Relaxed surfaces of NiMo3SiGe3 (R3)

Miller indices refer to the conventional cell with roughly a = 6.9 Å, c = 8.4 Å. A slab's termination, or an adsorbate's site, needn't be the most stable one. Unless it was free, the lattice is the bulk crystal's, which may come from another functional.

A (10-11) slab (9 Ge, 9 Mo, 3 Ni and 3 Si atoms), relaxed in r2SCAN with the first 8 atoms held:
24
Lattice="4.879 0 0 -0.0669 4.8785 0 0 0 27.8887" pbc="T T F"
Ni 0.556 0.564 12.168
Ge 1.478 3.137 12.233
Ge 3.117 0.615 13.126
Mo 4.06 3.001 13.329
Mo 1.635 4.083 14.621
Ge 0.573 1.486 14.742
Mo 2.945 1.675 15.721
Si 3.985 4.04 15.692
Ge 1.468 2.926 7.377
Ni 0.577 0.569 7.74
Ge 3.088 0.745 8.082
Mo 3.993 3.139 8.495
Mo 1.717 4.137 9.719
Ge 0.631 1.62 9.891
Si 4.031 4.126 10.825
Mo 3.005 1.722 10.853
Ni 0.505 0.501 16.963
Ge 1.448 3.037 17.179
Ge 3.067 0.493 17.981
Mo 4.015 2.874 18.269
Mo 1.479 4.128 19.554
Mo 2.907 1.922 20.244
Si 3.917 4.34 20.404
Ge 0.466 1.698 20.519

A (11-20) slab (18 Ge, 18 Mo, 6 Ni and 6 Si atoms), relaxed in r2SCAN with the first 18 atoms held:
48
Lattice="4.879 0 0 -0.2677 13.7022 0 0 0 25.0006" pbc="T T F"
Ge 3.184 1.618 10.764
Ge 3.05 8.469 10.764
Ge 0.639 3.38 11.278
Ge 0.506 10.231 11.278
Mo 3.012 4.21 11.831
Ge 1.478 6.178 11.814
Mo 2.878 11.061 11.831
Ge 1.344 13.029 11.814
Mo 4.194 0.012 12.681
Mo 4.06 6.863 12.681
Mo 1.769 1.692 12.818
Mo 1.635 8.543 12.818
Si 4.118 2.424 13.601
Ni 0.556 4.325 13.601
Si 3.985 9.275 13.601
Ni 0.422 11.176 13.601
Ge 3.117 5.043 14.237
Ge 2.983 11.894 14.237
Ge 3.59 5.298 7.562
Ge 0.65 0.343 7.792
Ge 0.341 7.646 7.789
Ge 1.57 9.858 8.266
Ge 1.647 2.706 8.422
Mo 2.779 7.571 8.439
Mo 3.104 0.571 8.518
Mo 4.091 3.446 9.196
Mo 3.926 10.378 9.232
Mo 1.633 5.143 9.315
Mo 1.619 12.073 9.384
Si 3.998 5.864 10.114
Ni 0.637 0.966 10.222
Ni 0.459 7.735 10.222
Si 4.02 12.692 10.174
Ge 0.592 13.637 14.587
Ge 0.632 6.68 14.681
Mo 2.964 7.651 15.167
Ge 1.314 9.612 15.436
Mo 3.171 0.814 15.487
Mo 4.258 3.291 16.002
Mo 3.803 9.985 16.203
Mo 1.629 12.046 16.282
Ge 1.816 2.765 16.52
Mo 2.004 5.332 16.46
Ni 0.564 0.812 16.637
Ni 0.583 7.725 16.797
Si 4.038 12.524 16.89
Si 4.393 5.72 16.993
Ge 3.091 7.779 17.781

A (01-12) slab (9 Ge, 9 Mo, 3 Ni and 3 Si atoms), relaxed in r2SCAN with the first 8 atoms held:
24
Lattice="4.879 0 0 0 6.9471 0 0 0 24.1242" pbc="T T F"
Si 3.985 3.474 10.716
Ge 1.411 1.787 11.044
Mo 3.993 0.92 11.729
Ge 0.506 5.796 11.671
Mo 2.878 5.244 12.501
Ni 0.422 3.474 12.617
Ge 2.983 2.838 13.335
Mo 1.568 0.783 13.409
Ge 1.969 4.094 7.354
Si 3.852 6.704 7.668
Ge 0.65 2.014 8.211
Mo 4.367 4.343 8.348
Mo 3.064 1.741 9.042
Ni 0.499 6.87 9.421
Ge 2.969 6.27 9.93
Mo 1.601 4.217 9.959
Si 3.901 6.897 14.078
Ge 1.339 5.222 14.428
Mo 3.848 4.388 15.247
Ge 0.279 2.19 15.392
Mo 2.682 1.712 15.816
Ni 0.304 6.792 15.878
Mo 1.809 4.006 16.558
Ge 2.949 6.313 16.887

A (3-1-21) slab (15 Ge, 15 Mo, 5 Ni and 5 Si atoms), relaxed in r2SCAN with the first 8 atoms held:
40
Lattice="4.879 0 0 0.2008 10.8478 0 0 0 24.0562" pbc="T T F"
Si 4.185 3.173 11.678
Mo 3.213 8.539 11.733
Mo 4.261 5.753 11.777
Ge 3.184 0.488 11.914
Ge 0.84 9.502 11.99
Mo 1.836 4.118 12.185
Ni 0.623 1.372 12.286
Ge 1.679 6.679 12.379
Ge 1.811 8.675 7.309
Ge 3.182 2.672 7.42
Si 4.416 5.416 7.447
Ge 0.68 0.907 7.47
Mo 4.288 7.984 7.61
Mo 3.257 10.808 7.632
Mo 1.984 6.158 7.8
Ni 0.659 3.492 8.143
Mo 4.187 1.409 9.588
Mo 3.153 4.18 9.551
Si 4.406 9.609 9.567
Ge 3.285 7.005 9.744
Ge 0.797 5.191 9.837
Mo 2.008 10.561 9.798
Ge 1.632 2.29 10.145
Ni 0.845 7.825 10.094
Si 4.353 7.588 13.898
Mo 3.037 2.036 14.002
Mo 4.264 10.136 13.961
Ge 3.234 4.915 14.117
Ge 0.676 3.091 14.185
Ge 1.532 0.093 14.432
Ni 0.698 5.726 14.448
Mo 2.004 8.369 14.511
Mo 3.044 6.575 16.015
Si 4.345 1.03 16.233
Mo 4.068 3.574 16.151
Mo 1.969 2.054 16.294
Ni 0.822 9.941 16.366
Ge 3.287 9.507 16.544
Ge 0.581 7.257 16.558
Ge 1.603 4.572 16.749

A (0001) slab (12 Ge, 12 Mo, 4 Ni and 4 Si atoms), relaxed in r2SCAN with the first 14 atoms held:
32
Lattice="6.9471 0 0 3.4735 6.0163 0 0 0 25.2266" pbc="T T F"
Mo 2.691 0.491 10.906
Mo 5.177 2.085 10.906
Mo 2.553 3.441 10.906
Ge 7.583 1.696 11.651
Ge 4.624 4.618 11.651
Ge 8.634 5.719 11.651
Ni 6.947 4.011 12.381
Si 3.474 2.005 12.846
Mo 1.703 0.079 13.684
Mo 6.027 1.435 13.684
Mo 2.691 4.502 13.684
Ge 8.098 2.612 14.429
Ge 5.16 3.714 14.429
Ge 7.583 5.707 14.429
Si 0 0 7.62
Ge 4.531 0.668 8.457
Ge 1.786 1.758 8.457
Ge 4.103 3.59 8.457
Mo 6.234 2.411 8.571
Mo 8.689 4.193 8.571
Mo 5.918 5.429 8.571
Ni 0 0 9.925
Si 6.947 4.011 10.246
Ni 3.474 2.005 15.16
Si 0 0 15.483
Mo 6.157 2.48 16.437
Mo 8.668 4.092 16.437
Mo 6.017 5.461 16.437
Ge 4.652 0.554 17.266
Ge 1.628 1.711 17.266
Ge 4.141 3.751 17.266
Ni 0 0 17.588

A (11-23) slab (15 Ge, 15 Mo, 5 Ni and 5 Si atoms), relaxed in r2SCAN with the first 10 atoms held:
40
Lattice="4.879 0 0 0.0669 10.9692 0 0 0 23.9594" pbc="T T F"
Mo 4.06 2.031 10.161
Ge 0.573 6.681 11.629
Mo 1.635 1.376 11.714
Ni 0.489 4.179 11.802
Ge 1.478 9.667 11.951
Si 3.985 0.403 12.165
Mo 2.945 5.897 12.245
Ge 3.05 3.351 12.285
Mo 4.06 8.63 12.33
Ge 0.506 2.311 13.798
Ge 1.964 6.596 6.934
Ge 0.73 4.262 7.242
Si 0.443 8.666 7.381
Ge 3.07 0.894 7.813
Ni 0.676 2.01 7.889
Mo 2.897 9.153 7.948
Mo 4.328 6.384 7.998
Mo 3.181 3.518 8.06
Ge 0.678 0.05 9.353
Mo 1.651 5.791 9.475
Ni 0.553 8.55 9.688
Ge 1.516 3.137 9.859
Si 4.013 4.855 10.019
Ge 3.162 7.692 10.091
Mo 3.112 10.313 10.122
Ni 0.52 10.82 13.942
Mo 1.621 8.014 14.032
Ge 1.517 5.295 14.247
Si 3.975 7.005 14.274
Ge 3.173 9.909 14.428
Mo 2.851 1.533 14.494
Mo 4.072 4.299 14.513
Mo 1.893 3.325 15.978
Ni 0.314 6.479 16.028
Mo 2.618 8.129 16.305
Mo 3.562 0.237 16.53
Si 4.323 2.662 16.516
Ge 0.226 8.926 16.465
Ge 1.136 0.686 16.651
Ge 2.911 5.623 16.687

A (10-14) slab (18 Ge, 18 Mo, 6 Ni and 6 Si atoms), relaxed in r2SCAN with the first 20 atoms held:
48
Lattice="6.9471 0 0 0 8.4892 0 0 0 26.6092" pbc="T T F"
Si 0 0.553 11.228
Ge 5.16 4.453 11.314
Ni 3.474 2.6 11.444
Mo 5.177 6.947 11.389
Mo 2.553 8.229 11.833
Ge 0.636 6.336 11.966
Mo 6.164 2.637 12.836
Ge 4.624 0.608 12.922
Si 3.474 6.238 13.196
Ge 1.687 1.649 13.282
Mo 1.703 4.143 13.358
Ni 0 8.285 13.413
Mo 6.027 5.425 13.802
Ge 4.109 3.532 13.935
Mo 2.691 8.322 14.805
Ge 1.151 6.293 14.891
Si 0 3.434 15.165
Mo 5.177 1.339 15.327
Ge 5.16 7.334 15.251
Ni 3.474 5.481 15.382
Ge 6.935 1.647 7.482
Si 6.851 6.07 7.583
Mo 5.663 3.91 7.76
Mo 1.17 3.781 8.513
Ge 4.554 6.063 8.927
Mo 6.255 8.11 8.973
Si 3.535 3.294 9.189
Ge 1.767 7.122 9.24
Mo 1.689 1.177 9.46
Ge 4.107 0.59 9.839
Mo 5.999 2.591 9.802
Ni 6.84 5.47 9.8
Mo 2.681 5.368 10.826
Ge 1.184 3.266 11.042
Ge 0.659 0.754 15.935
Mo 2.574 2.704 15.937
Mo 6.155 5.492 16.716
Si 3.473 0.605 16.994
Ge 4.668 3.463 17.209
Ni 6.88 2.621 17.263
Mo 1.632 7.043 17.265
Ge 1.384 4.553 17.735
Mo 5.994 8.257 17.662
Ge 4.076 6.319 17.845
Mo 2.554 2.492 18.481
Ge 1.091 0.508 18.963
Ni 3.34 8.231 18.958
Ge 4.874 1.542 19.079
